Relaxed structures from a DFT study of these cases:
- the etch step (*Ge)2GeH2 + H(g) → (*Ge)GeH3 + *Ge• (H• breaking the Ge-Ge back bond; once the site has reacted with 1 H2) on Si0.5Ge0.5(100)-(2×1), with one H on each dimer atom
- the etch step H(g) → H (on its neighbour Ge), with the surface's Ge-Ge parted (the first reaction of H• near the Ge-Ge back bond of (*Ge)2GeH2; once the site has reacted with 1 H2) on Si0.5Ge0.5(100)-(2×1), with one H on each dimer atom

They can include metastable forms and reference structures, such as a clean host or a free molecule. Learned potentials proposed many of the starting structures, and made any amorphous part.

A slab (Ge28H26Si28), relaxed in r2SCAN+rVV10 with the first 32 atoms held:
82
Lattice="11.0667 0 0 0 11.0667 0 0 0 22.5" pbc="T T F"
H 3.598 0.842 6.015
H 9.121 0.841 6.005
H 4.704 1.916 6.021
H 10.257 1.954 6.036
H 0.807 3.582 6.037
H 6.372 3.599 6.016
H 1.93 4.685 6.029
H 7.483 4.721 6.046
H 9.133 6.326 6.044
H 3.584 6.371 6
H 4.724 7.489 6.036
H 10.237 7.505 6.044
H 0.831 9.102 6.049
H 6.342 9.119 6.042
H 1.928 10.234 6.016
H 7.467 10.225 6.018
Ge 2.767 0 6.959
Ge 8.3 0 6.959
Si 0 2.767 6.959
Ge 5.533 2.767 6.959
Ge 2.767 5.533 6.959
Si 8.3 5.533 6.959
Si 0 8.3 6.959
Si 5.533 8.3 6.959
Si 1.383 1.383 8.343
Ge 6.917 1.383 8.343
Si 4.15 4.15 8.343
Ge 9.683 4.15 8.343
Si 1.383 6.917 8.343
Si 6.917 6.917 8.343
Ge 4.15 9.683 8.343
Ge 9.683 9.683 8.343
Si 2.743 2.8 9.675
Si 0.033 5.518 9.704
Ge 5.529 5.538 9.722
Ge 2.753 8.279 9.739
Si 8.266 8.283 9.688
Si 5.543 11.064 9.713
Ge 11.064 0.047 9.758
Ge 8.335 2.738 9.788
Ge 4.148 1.412 11.03
Ge 9.64 6.873 11.033
Si 1.368 4.126 11.094
Si 6.934 4.166 11.054
Si 1.396 9.704 11.052
Ge 6.906 9.665 11.121
Si 9.716 1.396 11.231
Ge 4.157 6.923 11.223
Ge 5.581 2.82 12.431
Si 8.235 5.503 12.424
Ge 11.052 8.324 12.36
Si 2.771 11.064 12.354
Si 0.062 2.775 12.549
Ge 2.701 5.48 12.583
Si 5.545 8.34 12.605
Ge 8.328 11.026 12.598
Si 1.46 1.293 13.816
Si 6.954 6.885 13.848
Si 4.082 9.781 13.829
Ge 6.857 1.393 13.935
Ge 9.667 4.208 13.859
Ge 1.283 6.982 13.916
Si 9.778 9.608 13.902
Ge 4.19 4.107 13.951
Si 4.993 0.458 15.112
Ge 3.256 2.185 15.145
Si 10.522 6.051 15.133
Ge 8.795 7.788 15.118
Ge 2.264 8.875 15.107
Si 0.511 10.591 15.058
Si 5.478 5.672 15.221
Ge 8.419 2.675 15.279
H 4.523 6.653 15.815
H 9.437 1.679 15.857
H 6.185 5.006 16.347
H 5.334 0.041 16.504
H 7.77 3.391 16.464
H 10.864 5.667 16.534
H 0.181 10.986 16.458
H 2.827 2.514 16.584
H 8.386 8.163 16.551
H 2.657 8.541 16.555

A slab (Ge28H26Si28), relaxed in r2SCAN+rVV10 with the first 32 atoms held:
82
Lattice="11.0667 0 0 0 11.0667 0 0 0 25" pbc="T T F"
H 3.598 0.842 6.015
H 9.121 0.841 6.005
H 4.704 1.916 6.021
H 10.257 1.954 6.036
H 0.807 3.582 6.037
H 6.372 3.599 6.016
H 1.93 4.685 6.029
H 7.483 4.721 6.046
H 9.133 6.326 6.044
H 3.584 6.371 6
H 4.724 7.489 6.036
H 10.237 7.505 6.044
H 0.831 9.102 6.049
H 6.342 9.119 6.042
H 1.928 10.234 6.016
H 7.467 10.225 6.018
Ge 2.767 0 6.959
Ge 8.3 0 6.959
Si 0 2.767 6.959
Ge 5.533 2.767 6.959
Ge 2.767 5.533 6.959
Si 8.3 5.533 6.959
Si 0 8.3 6.959
Si 5.533 8.3 6.959
Si 1.383 1.383 8.343
Ge 6.917 1.383 8.343
Si 4.15 4.15 8.343
Ge 9.683 4.15 8.343
Si 1.383 6.917 8.343
Si 6.917 6.917 8.343
Ge 4.15 9.683 8.343
Ge 9.683 9.683 8.343
Si 2.743 2.8 9.675
Si 0.033 5.518 9.704
Ge 5.529 5.538 9.722
Ge 2.753 8.279 9.739
Si 8.266 8.283 9.688
Si 5.543 11.064 9.713
Ge 11.064 0.047 9.758
Ge 8.335 2.738 9.788
Ge 4.148 1.411 11.03
Ge 9.64 6.873 11.033
Si 1.368 4.126 11.094
Si 6.934 4.166 11.054
Si 1.396 9.704 11.052
Ge 6.906 9.665 11.121
Si 9.716 1.396 11.231
Ge 4.157 6.923 11.223
Ge 5.581 2.82 12.431
Si 8.235 5.503 12.424
Ge 11.052 8.324 12.36
Si 2.771 11.064 12.355
Si 0.062 2.775 12.549
Ge 2.701 5.48 12.583
Si 5.545 8.34 12.605
Ge 8.327 11.026 12.598
Si 1.46 1.293 13.816
Si 6.954 6.885 13.848
Si 4.082 9.781 13.829
Ge 6.857 1.393 13.935
Ge 9.667 4.208 13.859
Ge 1.283 6.982 13.916
Si 9.778 9.608 13.902
Ge 4.19 4.107 13.951
Si 4.993 0.458 15.112
Ge 3.256 2.185 15.146
Si 10.522 6.052 15.133
Ge 8.795 7.789 15.118
Ge 2.264 8.874 15.107
Si 0.512 10.59 15.058
Si 5.479 5.67 15.221
Ge 8.422 2.673 15.278
H 9.442 1.674 15.848
H 4.524 6.651 15.817
H 6.187 5.004 16.346
H 5.334 0.041 16.504
H 7.777 3.383 16.469
H 10.864 5.667 16.534
H 0.182 10.986 16.458
H 2.827 2.514 16.584
H 8.385 8.163 16.551
H 2.657 8.541 16.555

A slab (Ge28H27Si28, net moment 1 μB), relaxed in r2SCAN+rVV10 with the first 32 atoms held:
83
Lattice="11.0667 0 0 0 11.0667 0 0 0 25" pbc="T T F"
H 3.598 0.842 6.015
H 9.121 0.841 6.005
H 4.704 1.916 6.021
H 10.257 1.954 6.036
H 0.807 3.582 6.037
H 6.372 3.599 6.016
H 1.93 4.685 6.029
H 7.483 4.721 6.046
H 9.133 6.326 6.044
H 3.584 6.371 6
H 4.724 7.489 6.036
H 10.237 7.505 6.044
H 0.831 9.102 6.049
H 6.342 9.119 6.042
H 1.928 10.234 6.016
H 7.467 10.225 6.018
Ge 2.767 0 6.959
Ge 8.3 0 6.959
Si 0 2.767 6.959
Ge 5.533 2.767 6.959
Ge 2.767 5.533 6.959
Si 8.3 5.533 6.959
Si 0 8.3 6.959
Si 5.533 8.3 6.959
Si 1.383 1.383 8.343
Ge 6.917 1.383 8.343
Si 4.15 4.15 8.343
Ge 9.683 4.15 8.343
Si 1.383 6.917 8.343
Si 6.917 6.917 8.343
Ge 4.15 9.683 8.343
Ge 9.683 9.683 8.343
Si 5.543 0 9.718
Si 2.756 2.793 9.688
Si 0.038 5.514 9.704
Ge 5.524 5.536 9.72
Ge 2.752 8.279 9.738
Si 8.259 8.295 9.678
Ge 11.059 0.047 9.757
Ge 8.334 2.738 9.788
Ge 9.65 6.897 11.005
Si 1.397 9.709 11.047
Ge 4.178 1.42 11.063
Si 1.365 4.114 11.099
Si 6.939 4.174 11.05
Ge 6.9 9.664 11.124
Si 9.706 1.387 11.231
Ge 4.15 6.916 11.222
Si 2.765 0.001 12.352
Si 8.232 5.541 12.386
Ge 11.057 8.323 12.357
Ge 5.625 2.842 12.482
Si 0.047 2.762 12.552
Ge 2.698 5.469 12.588
Si 5.532 8.335 12.601
Ge 8.323 11.017 12.607
Si 1.448 1.286 13.82
Ge 9.667 4.261 13.78
Si 6.949 6.889 13.837
Si 4.053 9.758 13.816
Ge 1.267 6.962 13.915
Si 9.779 9.6 13.9
Ge 6.876 1.364 13.991
Ge 4.187 4.111 13.972
Si 4.962 0.427 15.089
Ge 3.248 2.173 15.143
Si 10.49 6.04 15.134
Ge 8.783 7.789 15.117
Ge 2.251 8.853 15.11
Si 0.508 10.577 15.064
Si 5.549 5.616 15.234
H 9.773 1.935 15.549
Ge 8.284 1.937 15.9
H 4.667 6.561 15.98
H 6.35 4.862 16.236
H 5.3 0.013 16.483
H 10.85 5.642 16.525
H 8.367 8.174 16.545
H 0.175 10.967 16.465
H 2.823 2.494 16.585
H 7.946 3.228 16.635
H 2.659 8.524 16.555
H 8.052 0.755 16.856

A slab (Ge28H27Si28, net moment 1 μB), relaxed in r2SCAN+rVV10 with the first 32 atoms held:
83
Lattice="11.0667 0 0 0 11.0667 0 0 0 25" pbc="T T F"
H 3.598 0.842 6.015
H 9.121 0.841 6.005
H 4.704 1.916 6.021
H 10.257 1.954 6.036
H 0.807 3.582 6.037
H 6.372 3.599 6.016
H 1.93 4.685 6.029
H 7.483 4.721 6.046
H 9.133 6.326 6.044
H 3.584 6.371 6
H 4.724 7.489 6.036
H 10.237 7.505 6.044
H 0.831 9.102 6.049
H 6.342 9.119 6.042
H 1.928 10.234 6.016
H 7.467 10.225 6.018
Ge 2.767 0 6.959
Ge 8.3 0 6.959
Si 0 2.767 6.959
Ge 5.533 2.767 6.959
Ge 2.767 5.533 6.959
Si 8.3 5.533 6.959
Si 0 8.3 6.959
Si 5.533 8.3 6.959
Si 1.383 1.383 8.343
Ge 6.917 1.383 8.343
Si 4.15 4.15 8.343
Ge 9.683 4.15 8.343
Si 1.383 6.917 8.343
Si 6.917 6.917 8.343
Ge 4.15 9.683 8.343
Ge 9.683 9.683 8.343
Si 2.733 2.805 9.663
Si 0.032 5.518 9.708
Ge 5.532 5.542 9.721
Ge 2.753 8.28 9.738
Si 8.271 8.27 9.7
Si 5.548 11.061 9.714
Ge 11.062 0.053 9.757
Ge 8.335 2.74 9.788
Ge 4.124 1.402 11.001
Si 1.392 9.705 11.045
Si 1.374 4.132 11.093
Si 6.926 4.161 11.054
Ge 9.632 6.843 11.063
Ge 6.916 9.669 11.13
Si 9.724 1.408 11.233
Ge 4.164 6.93 11.221
Ge 5.544 2.821 12.396
Ge 11.045 8.332 12.352
Si 2.771 11.06 12.351
Si 8.219 5.46 12.471
Si 0.076 2.783 12.552
Ge 2.707 5.492 12.579
Si 5.553 8.342 12.611
Ge 8.338 11.051 12.609
Si 1.469 1.295 13.812
Si 4.096 9.792 13.826
Ge 6.813 1.412 13.881
Ge 4.186 4.113 13.943
Ge 9.704 4.193 13.909
Si 6.954 6.883 13.864
Ge 1.305 7.013 13.896
Si 9.784 9.622 13.903
Si 4.994 0.48 15.109
Ge 3.254 2.194 15.145
Si 10.555 6.092 15.107
Ge 8.805 7.8 15.113
Ge 2.284 8.885 15.105
Si 0.526 10.593 15.061
Si 5.551 5.589 15.235
H 9.184 1.278 15.521
Ge 9.202 2.775 15.835
H 4.659 6.5 16.011
H 6.358 4.808 16.213
H 5.354 0.055 16.493
H 10.897 5.718 16.511
H 2.672 8.533 16.549
H 0.204 10.989 16.462
H 2.815 2.529 16.579
H 7.957 3.148 16.632
H 8.405 8.166 16.55
H 10.435 3.013 16.725

A slab (Ge28H27Si28, net moment 1 μB), relaxed in r2SCAN+rVV10 with the first 32 atoms held:
83
Lattice="11.0667 0 0 0 11.0667 0 0 0 25" pbc="T T F"
H 3.598 0.842 6.015
H 9.121 0.841 6.006
H 4.704 1.916 6.021
H 10.257 1.954 6.036
H 0.807 3.582 6.037
H 6.372 3.599 6.017
H 1.93 4.685 6.029
H 7.483 4.721 6.046
H 9.133 6.326 6.044
H 3.584 6.371 6
H 4.724 7.488 6.036
H 10.237 7.505 6.044
H 0.831 9.102 6.049
H 6.342 9.119 6.042
H 1.928 10.234 6.017
H 7.467 10.225 6.018
Ge 2.767 0 6.959
Ge 8.3 0 6.959
Si 0 2.767 6.959
Ge 5.533 2.767 6.959
Ge 2.767 5.533 6.959
Si 8.3 5.533 6.959
Si 0 8.3 6.959
Si 5.533 8.3 6.959
Si 1.383 1.383 8.343
Ge 6.917 1.383 8.343
Si 4.15 4.15 8.343
Ge 9.683 4.15 8.343
Si 1.383 6.917 8.343
Si 6.917 6.917 8.343
Ge 4.15 9.683 8.343
Ge 9.683 9.683 8.343
Si 5.543 0 9.718
Si 2.756 2.794 9.686
Si 0.037 5.514 9.704
Ge 5.524 5.535 9.72
Ge 2.752 8.278 9.739
Si 8.259 8.296 9.68
Ge 11.058 0.046 9.757
Ge 8.334 2.737 9.788
Ge 9.649 6.896 11.006
Si 1.396 9.708 11.047
Ge 4.176 1.42 11.061
Si 1.367 4.117 11.098
Si 6.939 4.173 11.052
Ge 6.901 9.665 11.126
Si 9.706 1.387 11.232
Ge 4.151 6.916 11.222
Si 2.764 0 12.351
Si 8.234 5.538 12.388
Ge 11.055 8.321 12.358
Ge 5.621 2.84 12.48
Si 0.05 2.761 12.55
Ge 2.699 5.469 12.588
Si 5.534 8.334 12.601
Ge 8.323 11.019 12.611
Si 1.449 1.285 13.819
Ge 9.673 4.258 13.779
Si 6.95 6.886 13.84
Si 4.052 9.756 13.813
Ge 1.268 6.962 13.915
Si 9.778 9.598 13.902
Ge 6.872 1.367 13.993
Ge 4.187 4.108 13.972
Si 4.96 0.423 15.087
Ge 3.247 2.171 15.144
Si 10.493 6.037 15.134
Ge 8.785 7.786 15.119
Ge 2.252 8.853 15.108
Si 0.509 10.576 15.064
Si 5.532 5.628 15.233
H 9.753 1.892 15.579
Ge 8.26 1.991 15.901
H 4.632 6.585 15.942
H 6.311 4.896 16.268
H 5.296 0.007 16.481
H 10.853 5.64 16.525
H 8.369 8.167 16.548
H 0.178 10.965 16.466
H 2.823 2.491 16.586
H 7.974 3.34 16.551
H 2.661 8.525 16.552
H 7.955 0.888 16.929

A slab (Ge28H27Si28, net moment 1 μB), relaxed in r2SCAN+rVV10 with the first 32 atoms held:
83
Lattice="11.0667 0 0 0 11.0667 0 0 0 25" pbc="T T F"
H 3.598 0.842 6.015
H 9.121 0.841 6.005
H 4.704 1.916 6.021
H 10.257 1.954 6.036
H 0.807 3.582 6.037
H 6.372 3.599 6.016
H 1.93 4.685 6.029
H 7.483 4.721 6.046
H 9.133 6.326 6.044
H 3.584 6.371 6
H 4.724 7.489 6.036
H 10.237 7.505 6.044
H 0.831 9.102 6.049
H 6.342 9.119 6.042
H 1.928 10.234 6.016
H 7.467 10.225 6.018
Ge 2.767 0 6.959
Ge 8.3 0 6.959
Si 0 2.767 6.959
Ge 5.533 2.767 6.959
Ge 2.767 5.533 6.959
Si 8.3 5.533 6.959
Si 0 8.3 6.959
Si 5.533 8.3 6.959
Si 1.383 1.383 8.343
Ge 6.917 1.383 8.343
Si 4.15 4.15 8.343
Ge 9.683 4.15 8.343
Si 1.383 6.917 8.343
Si 6.917 6.917 8.343
Ge 4.15 9.683 8.343
Ge 9.683 9.683 8.343
Si 2.734 2.805 9.664
Si 0.032 5.518 9.708
Ge 5.532 5.542 9.721
Ge 2.754 8.28 9.738
Si 8.271 8.271 9.701
Si 5.548 11.06 9.714
Ge 11.062 0.053 9.757
Ge 8.335 2.74 9.789
Ge 4.124 1.401 11.002
Si 1.391 9.705 11.044
Si 1.374 4.132 11.092
Si 6.925 4.161 11.055
Ge 9.632 6.842 11.063
Ge 6.916 9.671 11.132
Si 9.724 1.407 11.232
Ge 4.164 6.93 11.221
Si 2.771 11.059 12.35
Ge 5.543 2.82 12.398
Ge 11.045 8.331 12.352
Si 8.218 5.459 12.472
Si 0.077 2.782 12.551
Ge 2.706 5.493 12.579
Si 5.553 8.342 12.611
Ge 8.338 11.052 12.611
Si 1.469 1.295 13.811
Si 4.095 9.792 13.825
Ge 6.815 1.416 13.887
Ge 4.185 4.113 13.943
Ge 9.705 4.191 13.909
Si 6.954 6.883 13.864
Ge 1.305 7.013 13.897
Si 9.784 9.623 13.902
Si 4.992 0.48 15.11
Ge 3.252 2.194 15.144
Si 10.554 6.091 15.107
Ge 8.806 7.801 15.112
Ge 2.283 8.887 15.104
Si 0.526 10.594 15.059
Si 5.549 5.59 15.236
H 9.163 1.281 15.528
Ge 9.214 2.778 15.84
H 4.655 6.504 16.006
H 6.353 4.81 16.217
H 5.346 0.052 16.495
H 10.894 5.715 16.511
H 8.408 8.168 16.55
H 2.671 8.536 16.548
H 0.204 10.989 16.461
H 2.809 2.528 16.577
H 10.465 2.998 16.707
H 7.986 3.17 16.652

A slab (Ge28H27Si28, net moment 1 μB), relaxed in r2SCAN+rVV10 with the first 32 atoms held:
83
Lattice="11.0667 0 0 0 11.0667 0 0 0 25" pbc="T T F"
H 3.598 0.842 6.015
H 9.121 0.841 6.005
H 4.704 1.916 6.021
H 10.257 1.954 6.036
H 0.807 3.582 6.037
H 6.372 3.599 6.016
H 1.93 4.685 6.029
H 7.483 4.721 6.046
H 9.133 6.326 6.044
H 3.584 6.371 6
H 4.724 7.489 6.036
H 10.237 7.505 6.044
H 0.831 9.102 6.049
H 6.342 9.119 6.042
H 1.928 10.234 6.016
H 7.467 10.225 6.018
Ge 2.767 0 6.959
Ge 8.3 0 6.959
Si 0 2.767 6.959
Ge 5.533 2.767 6.959
Ge 2.767 5.533 6.959
Si 8.3 5.533 6.959
Si 0 8.3 6.959
Si 5.533 8.3 6.959
Si 1.383 1.383 8.343
Ge 6.917 1.383 8.343
Si 4.15 4.15 8.343
Ge 9.683 4.15 8.343
Si 1.383 6.917 8.343
Si 6.917 6.917 8.343
Ge 4.15 9.683 8.343
Ge 9.683 9.683 8.343
Si 5.543 0 9.718
Si 2.757 2.794 9.685
Si 0.037 5.514 9.704
Ge 5.524 5.535 9.72
Ge 2.752 8.278 9.739
Si 8.26 8.296 9.678
Ge 11.058 0.047 9.757
Ge 8.334 2.737 9.788
Ge 9.648 6.895 11.005
Si 1.395 9.707 11.047
Ge 4.175 1.42 11.06
Si 1.366 4.116 11.098
Si 6.937 4.172 11.051
Ge 6.901 9.665 11.125
Si 9.705 1.387 11.233
Ge 4.15 6.915 11.222
Si 2.763 0 12.35
Si 8.233 5.538 12.386
Ge 11.055 8.32 12.358
Si 0.049 2.762 12.55
Ge 5.621 2.838 12.48
Ge 2.698 5.469 12.588
Si 5.534 8.333 12.601
Ge 8.322 11.019 12.611
Si 1.448 1.286 13.819
Ge 9.67 4.258 13.777
Si 6.949 6.885 13.84
Si 4.053 9.757 13.813
Ge 1.269 6.962 13.917
Si 9.778 9.597 13.902
Ge 6.872 1.366 13.993
Ge 4.186 4.108 13.97
Si 4.96 0.424 15.088
Ge 3.247 2.171 15.143
Si 10.493 6.035 15.131
Ge 8.785 7.784 15.119
Ge 2.253 8.854 15.108
Si 0.509 10.576 15.063
Si 5.534 5.623 15.232
H 9.758 1.889 15.567
Ge 8.268 1.987 15.898
H 4.637 6.576 15.95
H 6.318 4.886 16.261
H 5.294 0.007 16.482
H 10.848 5.632 16.523
H 8.37 8.166 16.548
H 0.178 10.965 16.465
H 2.823 2.493 16.585
H 7.982 3.335 16.551
H 2.663 8.526 16.552
H 7.969 0.883 16.925
